Relaxed surfaces of MgCa6O7 (R-3)

Miller indices refer to the conventional cell with roughly a = 8.8 Å, c = 8.2 Å. A slab's termination, or an adsorbate's site, needn't be the most stable one. Unless it was free, the lattice is the bulk crystal's, which may come from another functional.

A (3-2-12) slab (30 Ca, 5 Mg and 35 O atoms), relaxed in r2SCAN:
70
Lattice="7.4695 0 0 -1.4892 10.4537 0 0 0 24.6584" pbc="T T F"
Ca 0.683 2.211 7.587
Ca 3.745 3.672 7.574
O 1.484 4.463 7.597
Ca -0.747 5.253 7.626
O 4.473 5.966 7.612
Ca 2.232 6.725 7.615
Ca 5.23 8.261 7.611
Ca 0.788 9.72 7.627
O 7.356 0.043 7.655
O 3.095 1.441 7.669
O 5.928 2.869 7.662
O 3.029 9.08 7.657
Mg 5.22 0.736 7.846
O 0.008 7.481 7.758
O 5.229 0.735 9.936
O -0.716 5.31 9.936
O 2.163 6.753 9.928
Mg -0.006 7.473 9.93
Ca 2.991 1.511 9.987
O 0.738 2.23 9.956
Ca 5.956 2.989 9.979
O 3.736 3.737 10.035
Ca 1.506 4.486 9.96
Ca 4.492 5.969 9.961
O 5.312 8.179 9.96
Ca 2.97 8.952 9.967
O 0.714 9.626 9.96
Ca 5.981 10.43 9.97
O 0 7.458 12.215
O 3.024 1.588 12.339
O 5.886 3.028 12.33
Mg 3.735 3.733 12.329
O 1.583 4.437 12.329
Ca 6.709 5.229 12.299
O 4.446 5.878 12.319
Ca 2.231 6.696 12.297
Ca 5.251 8.221 12.327
O 2.99 8.959 12.329
Ca 0.729 9.698 12.331
O 0 0.007 12.444
Ca 5.239 0.769 12.361
Ca 0.761 2.236 12.359
O 3.734 3.728 14.623
O 5.307 0.713 14.73
Ca 2.978 1.496 14.697
O 0.716 2.156 14.722
Ca 5.964 2.979 14.698
Ca 1.514 4.476 14.679
O -0.738 5.235 14.702
Ca 4.478 5.954 14.671
O 2.241 6.73 14.723
Ca 0 7.489 14.688
O 5.267 8.293 14.698
Ca 3.011 8.967 14.691
O 0.668 9.74 14.699
Mg -1.483 10.446 14.728
Mg 2.249 6.73 16.813
O 5.972 10.438 16.9
Ca 5.237 0.74 17.043
O 2.996 1.499 17.047
Ca 0.747 2.212 17.032
O 1.542 4.597 16.996
O 4.374 6.024 16.989
O 0.113 7.422 17.003
Ca 5.192 8.199 17.032
O 2.952 8.839 17.002
Ca 0.75 9.658 17.048
O 5.986 3.002 17.062
Ca 3.725 3.793 17.084
Ca -0.683 5.254 17.071
